Relaxed structures: Fm-3m Au(110) on Ia-3 La2O3(110)

8 cells of Au(110) on 1 of La2O3(110), with [1-12] along [1-1-1]; the film is strained by −2.5% and −2.5% in the plane and +4.2% along its normal. The learned potential PET-MAD placed the film on the substrate, for up to three pairs of terminations. DFT then relaxed up to 6 Å on each side of the interface, with the rest of the substrate held and the rest of the film rigid, and the same atoms of each slab alone.

The interface (Au64La40O60), relaxed in r2SCAN+rVV10:
164
Lattice="9.8162 0 0 -3.2721 9.2548 0 0 0 44.8" pbc="T T F"
O 5.573 0.933 7.021
La 1.867 5.608 6.97
O 5.866 8.563 7.066
La 4.71 3.201 7.21
O 4.21 5.542 7.153
La -1.835 7.83 7.178
O -0.43 5.976 7.261
La 7.859 1.274 7.372
O 2.182 3.456 7.373
O 6.941 3.511 7.468
O -0.828 9.176 8.686
La 4.751 7.072 8.768
O 2.235 6.875 8.851
O -0.577 2.401 8.995
La -1.573 4.601 8.991
La 1.604 9.248 9.042
O 7.155 6.83 9.091
O 7.274 0.117 9.338
La 1.767 2.192 9.303
O 4.268 2.349 9.323
O 7.106 3.474 10.914
O 4.337 5.976 10.903
La -1.453 7.955 10.882
O -0.543 5.659 11.024
La 8.341 1.429 11.079
La 1.822 6.041 11.08
O 0.886 0.883 11.231
O 2.224 3.686 11.152
O 0.866 8.359 11.216
La 4.739 3.617 11.289
La 7.994 4.759 12.832
O 4.167 9.246 12.761
O -2.488 7.166 12.85
O 4.056 2.019 12.971
La 1.636 2.314 13.061
La 4.908 6.941 13.061
O -0.784 2.609 13.15
O 2.488 6.716 13.271
La 1.822 9.123 13.289
O 5.649 4.636 13.361
La 8.367 1.025 14.836
O 2.377 3.726 14.907
O -0.895 5.52 14.922
O 1.041 0.953 14.997
La 4.722 3.207 15.065
La -1.823 7.834 15.065
O 0.551 8.241 15.133
O 5.993 1.169 15.222
O 5.503 7.937 15.207
La 1.45 5.916 15.293
La 1.45 2.446 16.84
O 5.76 4.558 16.768
O 8.775 2.271 16.858
O 2.721 7.071 16.979
La 4.908 0 17.068
La -1.636 4.627 17.068
O 3.823 2.184 17.158
La 5.095 6.809 17.297
O -2.231 6.984 17.279
O 0.784 4.697 17.369
La 5.095 3.339 18.844
O 1.041 1.318 18.929
O 0.551 8.085 18.915
O 5.993 1.014 19.004
La 8.367 1.421 19.072
La 1.822 6.048 19.072
O 5.503 8.302 19.14
O 7.439 3.735 19.215
O 4.167 5.529 19.229
La -1.823 8.23 19.3
La 4.709 0.135 20.849
O 0.888 4.633 20.784
O 4.057 2.545 20.858
O 7.334 6.643 21.001
La 1.64 2.309 21.067
La 4.91 6.947 21.073
O 2.491 7.247 21.164
O 9.031 2.086 21.279
La -1.437 4.499 21.287
O 2.361 0.003 21.352
O 5.627 0.914 22.95
La 1.836 5.685 22.884
O 4.309 5.606 23.01
O 5.637 8.319 22.974
La 4.748 3.251 23.075
La -1.82 7.844 23.134
O 2.266 3.341 23.195
O 7.136 3.641 23.194
La 8.008 1.277 23.328
O -0.544 5.774 23.277
O 2.496 0.129 24.586
O -0.453 2.507 24.806
O 2.283 7.028 24.793
La 4.722 7.077 24.855
La 4.885 0.027 25.029
La -1.57 4.617 25
O 7.045 6.627 25.027
O 7.29 0.053 25.241
La 1.838 2.228 25.173
O 4.265 2.394 25.189
Au 2.395 6.824 27.236
Au -0.779 2.298 27.329
Au 0.835 4.574 27.323
Au 7.323 6.962 27.264
Au 7.381 0.016 27.388
Au 4.211 2.297 27.401
Au 5.731 4.621 27.388
Au -0.801 9.181 27.412
Au 1.674 2.273 28.742
Au -1.623 4.612 28.71
Au 3.266 4.609 28.739
Au -0.013 6.875 28.721
Au 4.861 6.914 28.702
Au -3.255 9.231 28.741
Au 1.651 9.171 28.732
Au 6.613 2.316 28.791
Au 4.118 2.28 30.249
Au 7.352 6.911 30.222
Au 4.1 9.217 30.243
Au -0.781 2.284 30.302
Au 0.823 4.593 30.325
Au 5.73 4.612 30.336
Au 2.443 6.904 30.273
Au -0.803 9.217 30.33
Au 1.662 2.281 31.791
Au 6.56 2.273 31.794
Au 3.283 4.595 31.786
Au 8.186 4.606 31.781
Au -0.001 6.909 31.784
Au 4.912 6.923 31.781
Au 1.659 9.226 31.788
Au 6.548 9.213 31.791
Au -0.805 2.283 33.275
Au 4.103 2.283 33.275
Au 0.831 4.596 33.275
Au 5.739 4.596 33.275
Au -2.441 6.91 33.275
Au 2.467 6.91 33.275
Au -0.805 9.224 33.275
Au 4.103 9.224 33.275
Au 1.65 2.284 34.776
Au 6.559 2.284 34.776
Au -1.622 4.598 34.776
Au 3.286 4.598 34.776
Au 0.014 6.912 34.776
Au 4.923 6.912 34.776
Au -3.258 9.226 34.776
Au 1.65 9.226 34.776
Au -0.803 2.281 36.376
Au 4.105 2.281 36.376
Au 0.833 4.594 36.376
Au 5.742 4.594 36.376
Au -2.439 6.908 36.376
Au 2.469 6.908 36.376
Au -0.803 9.222 36.376
Au 4.105 9.222 36.376
Au 1.653 2.28 37.757
Au 6.561 2.28 37.757
Au -1.619 4.593 37.757
Au 3.289 4.593 37.757
Au 0.017 6.907 37.757
Au 4.925 6.907 37.757
Au -3.255 9.221 37.757
Au 1.653 9.221 37.757

The strained slab of Fm-3m Au(110) alone (Au64), relaxed in r2SCAN+rVV10:
64
Lattice="9.8162 0 0 -3.2721 9.2548 0 0 0 24" pbc="T T F"
Au -0.797 2.29 6.799
Au 4.111 2.29 6.799
Au 0.839 4.603 6.799
Au 5.747 4.603 6.799
Au -2.433 6.917 6.799
Au 2.475 6.917 6.799
Au -0.797 9.231 6.799
Au 4.111 9.231 6.799
Au 1.657 2.29 8.165
Au 6.565 2.29 8.165
Au -1.616 4.603 8.165
Au 3.293 4.603 8.165
Au 0.021 6.917 8.165
Au 4.929 6.917 8.165
Au -3.252 9.231 8.165
Au 1.657 9.231 8.165
Au -0.799 2.29 9.762
Au 4.11 2.29 9.762
Au 0.837 4.604 9.762
Au 5.746 4.604 9.762
Au -2.435 6.918 9.762
Au 2.474 6.918 9.762
Au -0.799 9.232 9.762
Au 4.11 9.232 9.762
Au 1.656 2.291 11.258
Au 6.564 2.291 11.258
Au -1.616 4.605 11.258
Au 3.292 4.605 11.258
Au 0.02 6.919 11.258
Au 4.928 6.919 11.258
Au -3.252 9.233 11.258
Au 1.656 9.233 11.258
Au -0.798 2.292 12.769
Au 4.11 2.292 12.769
Au 0.838 4.606 12.769
Au 5.746 4.606 12.769
Au -2.434 6.919 12.769
Au 2.474 6.919 12.769
Au -0.798 9.233 12.769
Au 4.11 9.233 12.769
Au 1.657 2.293 14.27
Au 6.566 2.293 14.27
Au -1.615 4.607 14.27
Au 3.293 4.607 14.27
Au 0.021 6.921 14.27
Au 4.93 6.921 14.27
Au -3.251 9.235 14.27
Au 1.657 9.235 14.27
Au -0.796 2.29 15.87
Au 4.112 2.29 15.87
Au 0.84 4.604 15.87
Au 5.748 4.604 15.87
Au -2.432 6.917 15.87
Au 2.476 6.917 15.87
Au -0.796 9.231 15.87
Au 4.112 9.231 15.87
Au 1.66 2.289 17.251
Au 6.568 2.289 17.251
Au -1.612 4.603 17.251
Au 3.296 4.603 17.251
Au 0.024 6.916 17.251
Au 4.932 6.916 17.251
Au -3.248 9.23 17.251
Au 1.66 9.23 17.251

The interface (Au64La40O60), relaxed in r2SCAN+rVV10:
164
Lattice="9.8162 0 0 -3.2721 9.2548 0 0 0 44.8" pbc="T T F"
La 4.711 0.272 7.013
O 4.1 2.507 7.025
O 0.89 4.561 6.957
La 1.665 2.4 7.245
O 7.115 6.402 7.157
La 4.948 6.988 7.218
O 2.652 7.501 7.237
La -1.365 4.477 7.404
O -0.659 2.122 7.495
O 2.568 0.045 7.569
La 1.816 5.771 8.734
O 4.325 5.663 8.941
O 5.628 8.332 8.9
O 5.627 0.937 8.987
La -1.796 7.83 9.024
La 4.753 3.272 9.12
O 7.13 3.611 9.216
O -0.551 5.779 9.217
La 8.031 1.32 9.331
O 2.262 3.368 9.265
O -0.788 9.168 10.815
O 2.236 6.903 10.88
La 4.723 7.082 10.912
O -0.532 2.456 11.038
La 4.898 0.006 11.118
La -1.616 4.638 11.118
O 7.094 6.813 11.168
La 1.826 2.185 11.328
O 4.312 2.358 11.328
O 7.343 0.053 11.411
O 7.095 3.458 12.94
La -1.45 7.966 12.869
O -0.551 5.642 13.03
O 4.314 5.945 12.955
La 8.367 1.421 13.098
La 1.822 6.048 13.098
O 2.231 3.675 13.166
O 0.895 8.362 13.241
O 0.895 0.901 13.255
La 4.722 3.602 13.326
O 4.167 9.246 14.801
La 7.994 4.759 14.873
O -2.488 7.166 14.891
O 4.056 2.019 15.012
La 1.636 2.314 15.101
La 4.908 6.941 15.101
O -0.784 2.609 15.191
O 2.488 6.716 15.312
La 1.822 9.123 15.33
O 5.649 4.636 15.402
La 8.367 1.025 16.877
O 2.377 3.726 16.948
O 1.041 0.953 17.037
O -0.895 5.52 16.962
La 4.722 3.207 17.105
La -1.823 7.834 17.105
O 5.503 7.937 17.248
O 0.551 8.241 17.173
O 5.993 1.169 17.263
La 1.45 5.916 17.334
O 5.76 4.558 18.809
O 8.775 2.271 18.898
La 1.45 2.446 18.881
O 2.721 7.071 19.019
La 4.908 0 19.109
La -1.636 4.627 19.109
O 3.823 2.184 19.198
La 5.095 6.809 19.337
O -2.231 6.984 19.32
O 0.784 4.697 19.409
La 5.104 3.342 20.885
O 6.002 1.005 21.045
O 1.049 1.319 20.975
O 0.549 8.086 20.964
La 8.365 1.422 21.11
La 1.831 6.049 21.112
O 5.507 8.304 21.171
O 7.449 3.756 21.266
O 4.164 5.522 21.259
La -1.832 8.236 21.323
La 4.747 0.112 22.911
O 4.074 2.533 22.902
O 0.94 4.651 22.877
La 1.651 2.329 23.125
O 7.349 6.69 23.052
La 4.899 6.926 23.162
O 2.492 7.224 23.209
O 9.053 2.137 23.311
La -1.44 4.528 23.385
O 2.388 0.018 23.459
O 5.746 8.483 24.716
O 5.816 0.961 24.851
La 1.826 5.67 24.893
O 4.266 5.487 24.968
La -1.832 7.908 25.03
La 4.74 3.183 25.084
O 7.112 3.546 25.095
O -0.53 5.976 25.118
La 8.031 1.261 25.208
O 2.285 3.346 25.158
Au 4.136 5.757 27.244
Au -0.793 5.706 27.341
Au 5.57 1.032 27.367
Au 0.73 1.074 27.379
Au 2.328 3.336 27.357
Au 7.267 3.496 27.355
Au 0.789 8.021 27.366
Au 5.68 8.077 27.358
Au 8.064 1.123 28.725
Au 4.818 3.405 28.706
Au 1.667 5.706 28.702
Au 6.509 5.774 28.742
Au -1.674 8.032 28.734
Au 3.249 8.005 28.723
Au 3.185 1.067 28.778
Au -0.091 3.396 28.754
Au 2.385 3.407 30.249
Au 7.276 3.43 30.245
Au -0.838 5.727 30.239
Au 4.067 5.706 30.249
Au 0.75 1.101 30.347
Au 5.671 1.081 30.294
Au 0.782 8.022 30.328
Au 5.67 8.06 30.314
Au 3.222 1.104 31.789
Au 8.113 1.117 31.784
Au -0.067 3.429 31.789
Au 4.849 3.413 31.781
Au 1.601 5.709 31.778
Au 6.504 5.721 31.784
Au -1.683 8.027 31.784
Au 3.229 8.025 31.784
Au 0.767 1.099 33.269
Au 5.675 1.099 33.269
Au 2.403 3.413 33.269
Au 7.311 3.413 33.269
Au -0.87 5.726 33.269
Au 4.039 5.726 33.269
Au 0.767 8.04 33.269
Au 5.675 8.04 33.269
Au 3.222 1.101 34.771
Au 8.13 1.101 34.771
Au -0.05 3.414 34.771
Au 4.858 3.414 34.771
Au 1.586 5.728 34.771
Au 6.494 5.728 34.771
Au -1.686 8.042 34.771
Au 3.222 8.042 34.771
Au 0.769 1.097 36.371
Au 5.677 1.097 36.371
Au 2.405 3.411 36.371
Au 7.313 3.411 36.371
Au -0.867 5.724 36.371
Au 4.041 5.724 36.371
Au 0.769 8.038 36.371
Au 5.677 8.038 36.371
Au 3.225 1.096 37.752
Au 8.133 1.096 37.752
Au -0.047 3.41 37.752
Au 4.861 3.41 37.752
Au 1.589 5.723 37.752
Au 6.497 5.723 37.752
Au -1.683 8.037 37.752
Au 3.225 8.037 37.752
